Relaxed surfaces of Cs4SrCdTe4 (I222)

Miller indices refer to the conventional cell with roughly a = 8.1 Å, b = 15.0 Å, c = 7.6 Å. A slab's termination, or an adsorbate's site, needn't be the most stable one. Unless it was free, the lattice is the bulk crystal's, which may come from another functional.

A (010) slab (2 Cd, 8 Cs, 2 Sr and 8 Te atoms), relaxed in r2SCAN+rVV10:
20
Lattice="7.6133 0 0 0 8.1557 0 0 0 28.5762" pbc="T T F"
Cs 1.871 1.429 8.218
Cs 5.742 6.727 8.218
Te 5.889 2.409 8.769
Te 1.725 5.747 8.769
Cd 0 4.078 10.411
Sr 3.807 4.078 10.44
Te 1.704 2.421 12.082
Te 5.91 5.735 12.082
Cs 5.708 1.364 12.683
Cs 1.905 6.792 12.683
Cs 1.902 2.714 15.893
Cs 5.712 5.442 15.893
Te 5.51 1.657 16.494
Te 2.103 6.498 16.494
Sr 0 0 18.137
Cd 3.807 0 18.165
Te 2.082 1.669 19.807
Te 5.531 6.486 19.807
Cs 5.678 2.649 20.358
Cs 1.936 5.507 20.358

A (110) slab (2 Cd, 8 Cs, 2 Sr and 8 Te atoms), relaxed in r2SCAN+rVV10:
20
Lattice="7.6133 0 0 3.8067 8.7247 0 0 0 30.5023" pbc="T T F"
Cs 5.664 0.767 8.44
Te 2.064 0.703 9.446
Cs 5.726 5.541 10.337
Te 9.335 6.561 10.922
Sr 0.027 0.021 11.739
Cd 3.776 0.013 11.677
Te 5.518 2.283 12.271
Cs 1.908 3.316 12.866
Te 5.935 8.019 13.95
Cs 9.534 8.042 15.116
Cs 5.727 4.494 15.387
Te 2.129 4.517 16.552
Cs 1.908 0.496 17.636
Te 5.518 1.529 18.232
Cd 3.776 3.799 18.826
Sr 7.641 3.791 18.763
Te 5.528 5.976 19.581
Cs 9.533 6.996 20.166
Te 2.064 3.109 21.056
Cs 5.664 3.045 22.062

A (211) slab (3 Cd, 12 Cs, 3 Sr and 12 Te atoms), relaxed in r2SCAN+rVV10 with the first 10 atoms held:
30
Lattice="9.519 0 0 0.0639 14.3713 0 0 0 25.441" pbc="T T F"
Te 4.261 3.932 11.691
Cd 1.522 3.018 11.935
Cs 9.471 10.883 12.157
Cs 6.789 7.103 12.731
Te 1.49 0.299 12.937
Cs 7.297 1.953 12.89
Te 3.234 9.065 12.863
Cs 4.679 12.542 13.463
Sr 3.045 6.036 13.686
Te 0.149 4.812 13.75
Te 1.383 12.121 8.42
Cs 6.645 4.973 8.762
Cd 8.382 11.118 8.856
Te 7.762 8.478 9.29
Cs 3.678 0.857 9.377
Te 0.281 3.13 9.381
Cs 4.414 10.173 9.405
Sr 9.436 0.066 10.033
Cs 1.455 6.628 10.055
Te 6.685 13.022 10.22
Te 7.267 10.081 15.317
Cs 3.209 2.506 15.514
Cd 4.557 9.027 15.518
Cs 0.182 13.088 15.974
Cs 0.824 8.054 16.34
Te 6.345 0.599 16.356
Te 4.496 6.306 16.438
Cs 7.462 4.116 16.859
Te 3.005 10.916 17.025
Sr 5.829 12.057 17.336
